Relaxed structures from a DFT study of P on Se's site beside a vacancy of Se in the same plane in free-standing monolayer 2H-WSe2

They can include metastable forms and reference structures, such as a clean host or a free molecule. Learned potentials proposed many of the starting structures, and made any amorphous part.

A slab (PSe70W36, charge +2, net moment 1 μB), relaxed in r2SCAN+rVV10:
107
Lattice="19.7951 0 0 -9.8975 17.143 0 0 0 19" pbc="T T F"
Se -1.657 4.777 7.672
Se -0.032 1.91 7.851
Se 3.314 1.898 7.926
Se 16.517 1.906 7.92
Se 1.633 4.805 7.887
Se 14.852 4.791 7.898
Se -3.318 7.607 7.889
Se 0.013 7.608 7.894
Se -1.647 10.485 7.929
Se -8.24 16.179 7.929
Se 6.607 1.909 7.961
Se 9.897 1.914 7.974
Se 13.195 1.909 7.951
Se 4.941 4.771 7.969
Se 8.244 4.77 7.989
Se 11.544 4.769 7.968
Se 3.303 7.627 7.958
Se 6.594 7.623 7.992
Se 9.891 7.623 7.989
Se 13.184 7.622 7.955
Se -4.953 10.475 7.951
Se 1.655 10.476 7.961
Se 4.951 10.476 7.993
Se 8.242 10.477 7.999
Se 11.538 10.475 7.981
Se -6.599 13.327 7.977
Se -3.297 13.335 7.957
Se 0.008 13.337 7.966
Se 3.307 13.331 7.989
Se 6.6 13.335 7.995
Se 9.89 13.331 7.981
Se -4.94 16.19 7.96
Se -1.643 16.193 7.97
Se 1.653 16.194 7.975
Se 4.947 16.187 7.962
Se 8.247 16.202 7.981
W 1.586 2.869 9.525
W -1.624 3.05 9.492
W -3.179 5.649 9.481
W -0.142 5.637 9.473
W 0.05 0.033 9.609
W 3.283 0.002 9.605
W 6.6 0.009 9.63
W 9.902 0.009 9.639
W 13.213 0.013 9.632
W 16.477 0.014 9.63
W 4.946 2.854 9.619
W 8.242 2.857 9.645
W 11.559 2.864 9.633
W 14.882 2.887 9.57
W 3.262 5.724 9.614
W 13.22 5.719 9.613
W -1.654 8.543 9.555
W -4.942 8.557 9.604
W 1.64 8.554 9.611
W 11.554 8.569 9.646
W -3.293 11.417 9.614
W -0.005 11.418 9.62
W 13.201 11.414 9.637
W -4.939 14.285 9.63
W -1.649 14.28 9.631
W 1.649 14.288 9.644
W 11.536 14.296 9.632
W 6.582 5.715 9.652
W 9.906 5.717 9.652
W 4.933 8.565 9.655
W 8.243 8.569 9.663
W 3.292 11.418 9.651
W 6.593 11.432 9.665
W 9.9 11.434 9.657
W 4.956 14.303 9.654
W 8.252 14.305 9.652
P -0.079 2.016 11
Se 3.236 1.928 11.24
Se 16.582 2.015 11.209
Se 1.487 4.754 11.205
Se 14.983 4.779 11.22
Se -3.242 7.514 11.205
Se -0.07 7.503 11.205
Se 6.582 1.907 11.305
Se 9.908 1.914 11.306
Se 13.245 1.938 11.275
Se 4.899 4.754 11.295
Se 8.244 4.762 11.313
Se 11.584 4.765 11.301
Se 3.259 7.602 11.304
Se 6.583 7.613 11.325
Se 9.908 7.618 11.322
Se 13.227 7.607 11.293
Se -4.926 10.449 11.288
Se -1.652 10.425 11.263
Se 1.621 10.446 11.297
Se 4.936 10.47 11.326
Se 8.249 10.479 11.328
Se 11.558 10.474 11.316
Se -6.593 13.334 11.293
Se -3.296 13.318 11.294
Se -0.005 13.319 11.299
Se 3.296 13.334 11.313
Se 9.906 13.349 11.317
Se 6.601 13.35 11.324
Se -8.245 16.214 11.296
Se -4.961 16.201 11.285
Se -1.65 16.189 11.298
Se 1.659 16.203 11.303
Se 4.951 16.22 11.317
Se 8.263 16.251 11.283

A slab (PSe70W36, charge +1), relaxed in r2SCAN+rVV10:
107
Lattice="19.7951 0 0 -9.8975 17.143 0 0 0 19" pbc="T T F"
Se -1.659 4.778 7.676
Se -0.035 1.912 7.851
Se 3.312 1.902 7.925
Se 13.193 1.913 7.95
Se 16.52 1.909 7.921
Se 1.633 4.804 7.885
Se 14.849 4.791 7.893
Se -3.318 7.609 7.882
Se 0.011 7.608 7.889
Se -1.649 10.488 7.928
Se -8.24 16.18 7.93
Se 6.608 1.909 7.96
Se 9.894 1.914 7.973
Se 4.938 4.77 7.968
Se 8.243 4.774 7.985
Se 11.546 4.77 7.966
Se 3.303 7.631 7.955
Se 6.596 7.623 7.99
Se 9.887 7.623 7.986
Se 13.181 7.627 7.953
Se -4.956 10.474 7.95
Se 1.657 10.476 7.959
Se 4.948 10.477 7.99
Se 8.241 10.481 7.996
Se 11.539 10.476 7.978
Se -6.601 13.331 7.974
Se -3.296 13.336 7.955
Se 0.005 13.337 7.964
Se 3.305 13.336 7.987
Se 6.601 13.336 7.994
Se 9.888 13.331 7.98
Se -4.943 16.19 7.959
Se -1.644 16.197 7.968
Se 1.654 16.195 7.973
Se 4.946 16.189 7.963
Se 8.245 16.206 7.978
W 1.581 2.867 9.524
W -1.62 3.049 9.496
W -0.138 5.642 9.468
W -3.187 5.656 9.473
W 0.048 0.037 9.605
W 3.282 0.008 9.602
W 6.596 0.008 9.627
W 9.903 0.008 9.636
W 13.21 0.018 9.629
W 16.477 0.017 9.627
W 4.947 2.854 9.616
W 8.242 2.863 9.641
W 11.555 2.866 9.63
W 14.883 2.888 9.567
W 3.26 5.729 9.611
W 6.579 5.715 9.648
W 9.906 5.715 9.648
W 13.223 5.724 9.608
W -1.654 8.542 9.551
W 1.635 8.551 9.605
W 4.936 8.565 9.65
W 11.547 8.57 9.641
W 14.856 8.551 9.598
W -6.594 11.422 9.634
W -3.298 11.419 9.61
W -0.003 11.418 9.616
W 3.291 11.424 9.647
W -4.938 14.284 9.627
W -1.65 14.285 9.628
W 1.646 14.289 9.64
W 8.252 14.311 9.649
W 11.533 14.296 9.629
W 8.243 8.575 9.659
W 6.59 11.432 9.661
W 9.9 11.432 9.653
W 4.956 14.301 9.65
P -0.078 2.017 11.013
Se 3.234 1.932 11.238
Se 16.582 2.017 11.207
Se 1.491 4.755 11.199
Se 14.98 4.781 11.214
Se -3.24 7.515 11.201
Se -0.072 7.503 11.202
Se 6.584 1.908 11.3
Se 9.905 1.914 11.301
Se 13.243 1.943 11.27
Se 4.896 4.755 11.289
Se 8.242 4.766 11.309
Se 11.586 4.767 11.295
Se 3.259 7.607 11.298
Se 6.585 7.614 11.319
Se 9.904 7.617 11.316
Se 13.224 7.612 11.287
Se -4.929 10.447 11.28
Se -1.654 10.427 11.256
Se 1.623 10.446 11.29
Se 4.933 10.47 11.32
Se 8.247 10.482 11.324
Se 11.56 10.475 11.311
Se -6.595 13.339 11.29
Se -3.295 13.318 11.29
Se -0.008 13.319 11.293
Se 3.294 13.338 11.309
Se 9.903 13.348 11.311
Se 6.603 13.351 11.318
Se -8.247 16.218 11.29
Se -4.964 16.2 11.281
Se -1.652 16.193 11.294
Se 1.659 16.203 11.299
Se 4.95 16.221 11.311
Se 8.264 16.255 11.28

A slab (PSe70W36, net moment 1 μB), relaxed in r2SCAN+rVV10:
107
Lattice="19.7951 0 0 -9.8975 17.143 0 0 0 19" pbc="T T F"
Se -1.653 4.778 7.679
Se -0.032 1.912 7.839
Se 3.31 1.899 7.918
Se 13.194 1.909 7.943
Se 16.518 1.907 7.902
Se 1.631 4.803 7.877
Se 14.855 4.79 7.891
Se -3.316 7.605 7.884
Se 0.012 7.607 7.886
Se -1.649 10.486 7.929
Se -8.243 16.185 7.933
Se 6.603 1.91 7.961
Se 9.896 1.912 7.97
Se 4.939 4.772 7.962
Se 8.244 4.771 7.983
Se 11.547 4.771 7.965
Se 3.304 7.628 7.955
Se 6.596 7.623 7.988
Se 9.89 7.623 7.986
Se 13.184 7.625 7.953
Se -4.955 10.474 7.952
Se 1.655 10.476 7.958
Se 4.949 10.478 7.988
Se 8.242 10.478 7.994
Se 11.54 10.478 7.98
Se -6.601 13.331 7.969
Se -3.298 13.336 7.958
Se 0.004 13.337 7.964
Se 3.303 13.334 7.982
Se 6.597 13.334 7.987
Se 9.891 13.332 7.976
Se -4.943 16.189 7.955
Se -1.646 16.195 7.966
Se 1.651 16.193 7.969
Se 4.948 16.189 7.958
Se 8.243 16.194 7.961
W 1.588 2.872 9.517
W -1.623 3.024 9.477
W -0.13 5.646 9.467
W -3.181 5.653 9.474
W -1.653 8.539 9.549
W 0.019 0.045 9.592
W 3.288 0.007 9.599
W 6.596 0.005 9.625
W 9.901 0.007 9.632
W 13.209 0.014 9.622
W 16.49 0.022 9.611
W 4.935 2.858 9.61
W 8.244 2.86 9.638
W 11.559 2.865 9.624
W 14.884 2.886 9.559
W 3.257 5.721 9.603
W 6.582 5.714 9.644
W 9.904 5.715 9.645
W 13.227 5.72 9.605
W -4.938 8.55 9.598
W 1.634 8.55 9.602
W 4.935 8.567 9.646
W 11.551 8.57 9.64
W -6.593 11.423 9.633
W -3.297 11.418 9.61
W -0.004 11.418 9.615
W 3.29 11.424 9.643
W -8.254 14.296 9.626
W -4.946 14.287 9.625
W -1.65 14.285 9.626
W 1.649 14.288 9.636
W 4.952 14.3 9.644
W 8.25 14.303 9.639
W 8.244 8.573 9.657
W 6.593 11.432 9.657
W 9.897 11.434 9.651
P -0.074 2.02 11.013
Se 3.227 1.932 11.234
Se 16.585 2.016 11.199
Se 1.492 4.748 11.197
Se 14.983 4.774 11.209
Se -3.238 7.512 11.201
Se -0.068 7.503 11.199
Se 6.577 1.91 11.291
Se 9.908 1.913 11.295
Se 13.248 1.938 11.262
Se 4.895 4.756 11.282
Se 8.242 4.762 11.305
Se 11.588 4.765 11.289
Se 3.259 7.601 11.289
Se 6.583 7.613 11.315
Se 9.906 7.616 11.313
Se 13.227 7.608 11.284
Se -4.929 10.447 11.279
Se -1.652 10.424 11.253
Se 1.623 10.445 11.286
Se 4.934 10.472 11.315
Se 8.247 10.481 11.321
Se 11.558 10.476 11.307
Se -6.596 13.339 11.29
Se -3.298 13.32 11.285
Se -0.006 13.32 11.29
Se 3.295 13.337 11.304
Se 6.601 13.352 11.312
Se 9.902 13.353 11.305
Se -8.258 16.227 11.275
Se -4.964 16.203 11.279
Se -1.652 16.193 11.292
Se 1.66 16.203 11.293
Se 4.96 16.225 11.297
Se 8.261 16.248 11.271

A slab (PSe70W36, charge +1), relaxed in HSE06:
107
Lattice="19.7233 0 0 -9.8616 17.0809 0 0 0 19" pbc="T T F"
Se -1.653 4.762 7.683
Se -0.035 1.905 7.865
Se 3.304 1.893 7.925
Se 16.46 1.903 7.932
Se 1.631 4.789 7.882
Se 14.793 4.775 7.891
Se -3.309 7.583 7.878
Se 0.015 7.582 7.885
Se -4.939 10.436 7.947
Se -1.642 10.45 7.925
Se -8.207 16.117 7.926
Se 6.584 1.903 7.96
Se 9.859 1.907 7.972
Se 13.144 1.906 7.952
Se 4.921 4.753 7.971
Se 8.213 4.755 7.986
Se 11.502 4.753 7.967
Se 3.294 7.602 7.956
Se 6.572 7.595 7.99
Se 9.851 7.594 7.986
Se 13.131 7.598 7.952
Se 1.652 10.438 7.958
Se 4.931 10.438 7.99
Se 8.21 10.44 7.996
Se 11.496 10.437 7.977
Se -6.577 13.28 7.972
Se -3.284 13.287 7.952
Se 0.006 13.29 7.962
Se 3.294 13.286 7.986
Se 6.578 13.287 7.996
Se 9.852 13.28 7.979
Se -4.923 16.131 7.958
Se -1.637 16.138 7.967
Se 1.647 16.136 7.974
Se 4.927 16.129 7.963
Se 8.217 16.146 7.986
W 1.584 2.86 9.519
W -1.617 3.05 9.504
W -3.184 5.64 9.467
W -0.129 5.624 9.462
W -1.648 8.51 9.543
W 0.063 0.025 9.609
W 3.27 0.004 9.598
W 6.575 0.009 9.623
W 9.866 0.008 9.632
W 13.163 0.015 9.627
W 16.412 0.012 9.63
W 4.929 2.842 9.614
W 8.213 2.851 9.638
W 11.512 2.855 9.627
W 14.827 2.88 9.568
W 3.245 5.707 9.608
W 6.558 5.695 9.645
W 9.868 5.695 9.644
W 13.175 5.702 9.605
W 1.631 8.519 9.6
W 4.918 8.534 9.646
W 11.505 8.539 9.637
W 14.8 8.521 9.592
W -6.57 11.377 9.628
W -3.286 11.377 9.603
W -0.003 11.377 9.61
W 3.28 11.381 9.643
W 9.863 11.39 9.649
W -4.921 14.231 9.621
W -1.644 14.232 9.622
W 1.641 14.236 9.636
W 11.492 14.241 9.625
W 4.938 14.25 9.648
W 8.225 14.254 9.648
W 8.213 8.541 9.656
W 6.567 11.389 9.658
P -0.076 2.004 10.993
Se 3.226 1.921 11.232
Se 16.514 2.005 11.203
Se 1.486 4.737 11.195
Se 14.923 4.767 11.209
Se -3.23 7.492 11.191
Se -0.071 7.479 11.192
Se -1.648 10.388 11.244
Se 6.561 1.9 11.293
Se 9.869 1.906 11.294
Se 13.192 1.934 11.264
Se 4.88 4.739 11.282
Se 8.213 4.747 11.303
Se 11.543 4.751 11.287
Se 3.248 7.579 11.291
Se 6.561 7.586 11.313
Se 9.869 7.59 11.309
Se 13.176 7.585 11.278
Se -4.911 10.409 11.27
Se 1.616 10.407 11.281
Se 4.915 10.432 11.313
Se 8.218 10.441 11.317
Se 11.518 10.435 11.302
Se -6.569 13.286 11.28
Se -3.283 13.269 11.279
Se -0.008 13.27 11.284
Se 3.281 13.287 11.301
Se 6.578 13.299 11.312
Se 9.87 13.296 11.306
Se -8.206 16.147 11.289
Se -4.943 16.14 11.272
Se -1.645 16.131 11.286
Se 1.651 16.143 11.291
Se 4.926 16.157 11.309
Se 8.234 16.191 11.274

A slab (PSe70W36, net moment 1 μB), relaxed in HSE06:
107
Lattice="19.7233 0 0 -9.8616 17.0809 0 0 0 19" pbc="T T F"
Se -1.647 4.766 7.692
Se -0.032 1.903 7.841
Se 3.3 1.889 7.912
Se 13.147 1.902 7.942
Se 16.457 1.899 7.9
Se 1.627 4.789 7.871
Se 14.802 4.773 7.889
Se -3.305 7.578 7.882
Se 0.015 7.582 7.882
Se -4.936 10.435 7.948
Se -1.642 10.447 7.927
Se -8.21 16.123 7.93
Se -4.923 16.129 7.95
Se 6.579 1.904 7.957
Se 9.861 1.906 7.965
Se 4.922 4.755 7.959
Se 8.214 4.753 7.977
Se 11.506 4.754 7.962
Se 3.292 7.6 7.952
Se 6.572 7.595 7.982
Se 9.855 7.595 7.981
Se 13.137 7.596 7.951
Se 1.65 10.438 7.955
Se 4.932 10.44 7.982
Se 8.213 10.439 7.988
Se 11.498 10.439 7.975
Se -6.575 13.28 7.964
Se -3.285 13.286 7.954
Se 0.006 13.289 7.959
Se 3.292 13.285 7.977
Se 6.574 13.285 7.982
Se 9.857 13.283 7.972
Se -1.639 16.136 7.961
Se 1.646 16.135 7.965
Se 4.93 16.13 7.955
Se 8.212 16.132 7.958
W 1.589 2.865 9.508
W -1.623 3.008 9.473
W -3.179 5.638 9.473
W -0.118 5.633 9.463
W -1.645 8.506 9.544
W 0.018 0.035 9.586
W 3.279 0.005 9.591
W 6.573 0.005 9.616
W 9.865 0.006 9.624
W 13.161 0.012 9.616
W 16.432 0.022 9.605
W 4.915 2.847 9.603
W 8.215 2.85 9.629
W 11.518 2.854 9.617
W 14.831 2.875 9.556
W 3.244 5.698 9.596
W 6.559 5.693 9.635
W 9.868 5.694 9.637
W 13.179 5.698 9.601
W -4.92 8.519 9.593
W 1.629 8.52 9.597
W 4.919 8.537 9.637
W 8.215 8.541 9.647
W 11.509 8.538 9.633
W -6.568 11.38 9.625
W -3.285 11.376 9.603
W -0.002 11.377 9.608
W 3.28 11.382 9.635
W 6.571 11.391 9.648
W 9.861 11.392 9.642
W -8.221 14.241 9.619
W -4.928 14.235 9.617
W -1.643 14.232 9.618
W 1.644 14.237 9.628
W 4.934 14.248 9.636
W 8.221 14.248 9.631
P -0.072 2.008 10.992
Se 3.215 1.922 11.224
Se 16.521 2.002 11.193
Se 1.49 4.729 11.19
Se 14.925 4.755 11.205
Se -3.228 7.489 11.195
Se -0.064 7.481 11.192
Se -1.645 10.387 11.242
Se 6.553 1.903 11.278
Se 9.872 1.906 11.284
Se 13.199 1.93 11.253
Se 4.879 4.738 11.27
Se 8.212 4.744 11.293
Se 11.543 4.748 11.279
Se 3.25 7.573 11.278
Se 6.56 7.585 11.302
Se 9.87 7.589 11.301
Se 13.178 7.581 11.274
Se -4.911 10.409 11.269
Se 1.62 10.408 11.276
Se 4.918 10.434 11.302
Se 8.218 10.442 11.308
Se 11.516 10.438 11.295
Se -6.571 13.289 11.279
Se -3.285 13.272 11.273
Se -0.005 13.273 11.278
Se 3.284 13.288 11.293
Se 6.578 13.302 11.3
Se 9.868 13.303 11.294
Se -4.943 16.143 11.268
Se -1.646 16.133 11.28
Se 1.653 16.144 11.282
Se -8.224 16.165 11.263
Se 4.941 16.164 11.286
Se 8.229 16.185 11.261

A slab (PSe70W36, charge -1), relaxed in r2SCAN+rVV10:
107
Lattice="19.7951 0 0 -9.8975 17.143 0 0 0 19" pbc="T T F"
Se -1.647 4.766 7.686
Se -0.025 1.905 7.796
Se 3.305 1.9 7.906
Se 13.194 1.905 7.928
Se 16.513 1.899 7.86
Se 1.628 4.797 7.864
Se 4.942 4.773 7.947
Se 14.863 4.787 7.885
Se -3.311 7.6 7.882
Se 0.01 7.605 7.88
Se 3.303 7.627 7.947
Se -1.65 10.485 7.927
Se -8.25 16.19 7.928
Se -4.945 16.188 7.947
Se 4.949 16.187 7.943
Se 8.24 16.183 7.922
Se 6.6 1.909 7.956
Se 9.897 1.91 7.964
Se 8.246 4.769 7.977
Se 11.55 4.77 7.958
Se 6.597 7.624 7.984
Se 9.894 7.622 7.985
Se 13.189 7.624 7.952
Se -4.954 10.472 7.953
Se 1.653 10.475 7.954
Se 4.949 10.478 7.982
Se 8.244 10.477 7.99
Se 11.543 10.477 7.98
Se -6.601 13.332 7.964
Se -3.3 13.335 7.958
Se 0.003 13.336 7.961
Se 3.301 13.332 7.973
Se 6.595 13.331 7.974
Se 9.894 13.33 7.967
Se -1.648 16.193 7.962
Se 1.649 16.19 7.961
W -1.612 2.958 9.44
W 1.577 2.867 9.504
W 14.889 2.877 9.539
W -0.125 5.649 9.46
W -3.166 5.652 9.47
W -1.651 8.538 9.545
W 3.288 0.009 9.587
W 6.592 0.003 9.619
W 9.901 0.004 9.626
W 13.209 0.011 9.607
W 16.509 0.025 9.575
W -0.019 0.067 9.554
W 4.927 2.863 9.597
W 8.245 2.858 9.63
W 11.565 2.862 9.613
W 3.26 5.714 9.587
W 6.582 5.712 9.635
W 9.907 5.712 9.64
W 13.23 5.717 9.598
W -4.933 8.547 9.597
W 1.632 8.549 9.595
W 4.935 8.568 9.639
W 11.556 8.569 9.639
W -6.591 11.426 9.632
W -3.296 11.417 9.61
W -0.005 11.417 9.612
W 3.29 11.424 9.637
W 6.594 11.434 9.65
W 9.897 11.434 9.646
W -8.253 14.3 9.616
W -4.95 14.289 9.621
W -1.65 14.285 9.624
W 1.65 14.288 9.63
W 4.95 14.3 9.63
W 8.248 14.303 9.619
W 8.245 8.572 9.654
P -0.069 2.016 11.057
Se 3.211 1.937 11.219
Se 13.259 1.934 11.247
Se 16.599 2.014 11.175
Se 1.496 4.734 11.182
Se 14.991 4.762 11.194
Se -3.231 7.506 11.201
Se -0.065 7.5 11.194
Se -8.287 16.252 11.246
Se 6.569 1.912 11.278
Se 9.912 1.912 11.285
Se 4.891 4.754 11.27
Se 8.242 4.76 11.298
Se 11.593 4.76 11.281
Se 3.258 7.593 11.276
Se 6.582 7.611 11.307
Se 9.908 7.614 11.308
Se 13.231 7.602 11.279
Se -4.928 10.445 11.277
Se -1.651 10.423 11.25
Se 1.625 10.442 11.279
Se 4.935 10.474 11.306
Se 8.247 10.483 11.314
Se 11.558 10.478 11.303
Se -6.603 13.347 11.287
Se -3.301 13.323 11.281
Se -0.004 13.321 11.285
Se 3.299 13.339 11.296
Se 6.603 13.36 11.298
Se 9.898 13.362 11.291
Se -4.972 16.208 11.273
Se -1.654 16.194 11.286
Se 1.664 16.204 11.284
Se 4.977 16.233 11.27
Se 8.267 16.255 11.25

A slab (PSe70W36, charge -1), relaxed in HSE06:
107
Lattice="19.7233 0 0 -9.8616 17.0809 0 0 0 19" pbc="T T F"
Se -1.641 4.75 7.704
Se -0.027 1.899 7.802
Se 3.291 1.893 7.906
Se 6.575 1.903 7.95
Se 13.149 1.899 7.927
Se 16.455 1.893 7.862
Se 1.62 4.78 7.869
Se 4.923 4.755 7.945
Se 14.812 4.771 7.889
Se -3.298 7.57 7.886
Se 0.012 7.575 7.883
Se 3.289 7.597 7.946
Se 13.144 7.595 7.949
Se -4.934 10.433 7.949
Se -1.643 10.445 7.926
Se -8.219 16.131 7.924
Se -4.928 16.13 7.942
Se 4.932 16.13 7.939
Se 8.21 16.125 7.919
Se 9.863 1.904 7.957
Se 8.217 4.752 7.969
Se 11.511 4.753 7.954
Se 6.572 7.595 7.974
Se 9.859 7.594 7.975
Se 1.647 10.434 7.95
Se 4.931 10.439 7.973
Se 8.215 10.439 7.977
Se 11.503 10.438 7.97
Se -6.577 13.283 7.957
Se -3.288 13.286 7.951
Se 0.003 13.287 7.954
Se 3.289 13.283 7.965
Se 6.572 13.283 7.964
Se 9.86 13.282 7.959
Se -1.642 16.135 7.955
Se 1.645 16.132 7.954
W -1.609 2.94 9.444
W 1.573 2.857 9.504
W 14.835 2.868 9.54
W -3.162 5.634 9.477
W -0.118 5.633 9.466
W -1.644 8.507 9.545
W 3.276 0.009 9.582
W 6.568 0.003 9.609
W 9.865 0.004 9.615
W 13.162 0.01 9.601
W 16.45 0.024 9.572
W -0.018 0.062 9.55
W 8.215 2.848 9.619
W 4.909 2.852 9.592
W 11.523 2.852 9.606
W 3.249 5.692 9.586
W 6.559 5.692 9.624
W 9.871 5.692 9.628
W 13.182 5.696 9.595
W -4.915 8.516 9.593
W 1.627 8.517 9.593
W 4.919 8.537 9.627
W 8.216 8.54 9.638
W 11.513 8.538 9.627
W -6.568 11.384 9.621
W -3.284 11.376 9.602
W -0.003 11.377 9.604
W 3.279 11.382 9.626
W 6.571 11.392 9.634
W 9.862 11.392 9.631
W -8.223 14.247 9.607
W -4.932 14.238 9.611
W -1.644 14.233 9.613
W 1.645 14.236 9.619
W 4.933 14.246 9.619
W 8.22 14.249 9.609
P -0.066 2.002 11.063
Se 3.201 1.929 11.213
Se 13.208 1.926 11.239
Se 16.538 2.002 11.175
Se 1.495 4.715 11.181
Se 14.931 4.743 11.194
Se -3.222 7.485 11.199
Se -0.062 7.478 11.194
Se -1.644 10.389 11.241
Se -8.257 16.191 11.237
Se 8.238 16.192 11.241
Se 6.547 1.904 11.266
Se 9.875 1.905 11.272
Se 4.879 4.737 11.26
Se 8.213 4.742 11.282
Se 11.547 4.744 11.27
Se 3.251 7.568 11.268
Se 6.561 7.585 11.291
Se 9.87 7.588 11.292
Se 13.18 7.577 11.27
Se -4.911 10.41 11.265
Se 1.622 10.407 11.269
Se 4.92 10.436 11.29
Se 8.218 10.444 11.296
Se 11.515 10.44 11.287
Se -6.579 13.298 11.273
Se -3.288 13.276 11.268
Se -0.003 13.274 11.271
Se 3.288 13.291 11.281
Se 6.581 13.309 11.282
Se 9.862 13.31 11.277
Se -4.953 16.148 11.261
Se -1.648 16.136 11.271
Se 1.658 16.145 11.271
Se 4.959 16.171 11.259

A slab (PSe70W36, charge -2, net moment 1 μB), relaxed in r2SCAN+rVV10:
107
Lattice="19.7951 0 0 -9.8975 17.143 0 0 0 19" pbc="T T F"
Se -1.667 4.784 7.692
Se -0.012 1.905 7.805
Se 3.321 1.89 7.9
Se 13.202 1.901 7.934
Se 16.532 1.916 7.889
Se 1.647 4.783 7.86
Se 4.945 4.769 7.947
Se 11.538 4.764 7.948
Se 14.823 4.769 7.854
Se -3.316 7.641 7.852
Se 0.005 7.584 7.902
Se 13.181 7.628 7.934
Se -4.955 10.485 7.943
Se -1.644 10.479 7.931
Se -8.248 16.192 7.93
Se -4.937 16.183 7.944
Se 8.24 16.193 7.935
Se 6.609 1.903 7.951
Se 9.901 1.904 7.961
Se 8.243 4.765 7.971
Se 3.296 7.622 7.955
Se 6.591 7.623 7.98
Se 9.886 7.623 7.974
Se 1.649 10.468 7.961
Se 4.944 10.477 7.987
Se 8.238 10.481 7.987
Se 11.538 10.484 7.97
Se -6.601 13.337 7.959
Se -3.294 13.334 7.956
Se 0.007 13.333 7.967
Se 3.302 13.332 7.983
Se 6.593 13.337 7.981
Se 9.891 13.337 7.967
Se -1.641 16.188 7.963
Se 1.655 16.187 7.967
Se 4.953 16.195 7.953
W -3.246 5.688 9.427
W 1.608 2.852 9.508
W 14.886 2.887 9.545
W -1.546 2.989 9.462
W -0.093 5.569 9.475
W -1.665 8.534 9.546
W 3.299 0.004 9.586
W 9.904 0.001 9.628
W 13.209 0.01 9.617
W 16.51 0.032 9.588
W -0.01 0.072 9.562
W 4.938 2.855 9.595
W 8.249 2.854 9.626
W 11.563 2.859 9.611
W 3.263 5.703 9.591
W 6.584 5.709 9.632
W 9.902 5.712 9.63
W 13.218 5.714 9.579
W 1.63 8.543 9.601
W -4.94 8.557 9.577
W 4.933 8.563 9.64
W 8.242 8.572 9.646
W 11.548 8.572 9.624
W -6.594 11.43 9.623
W -3.295 11.418 9.606
W -0.005 11.416 9.618
W 3.285 11.421 9.644
W 9.895 11.438 9.64
W -8.251 14.302 9.615
W -4.945 14.287 9.618
W -1.647 14.282 9.626
W 1.65 14.287 9.637
W 4.95 14.305 9.639
W 8.249 14.307 9.625
W -3.299 17.141 9.616
W 6.592 11.436 9.651
P -0.032 2.017 11.09
Se 3.234 1.925 11.222
Se 13.26 1.939 11.25
Se 16.625 2.039 11.177
Se 1.519 4.701 11.208
Se 14.973 4.779 11.188
Se -3.257 7.508 11.19
Se -0.069 7.464 11.185
Se -1.655 10.416 11.25
Se -8.279 16.251 11.248
Se 6.578 1.907 11.276
Se 9.915 1.912 11.285
Se 4.9 4.748 11.268
Se 8.245 4.758 11.291
Se 11.589 4.764 11.271
Se 3.256 7.586 11.278
Se 6.583 7.608 11.303
Se 9.907 7.615 11.297
Se 13.225 7.604 11.258
Se -4.933 10.445 11.266
Se 1.62 10.435 11.288
Se 4.935 10.47 11.308
Se 8.248 10.482 11.308
Se 11.556 10.477 11.292
Se -6.601 13.346 11.282
Se -3.3 13.319 11.28
Se -0.005 13.319 11.291
Se 3.299 13.338 11.302
Se 6.605 13.361 11.302
Se 9.901 13.361 11.29
Se -4.964 16.202 11.271
Se -1.651 16.191 11.286
Se 1.664 16.204 11.291
Se 4.979 16.24 11.283
Se 8.272 16.262 11.257
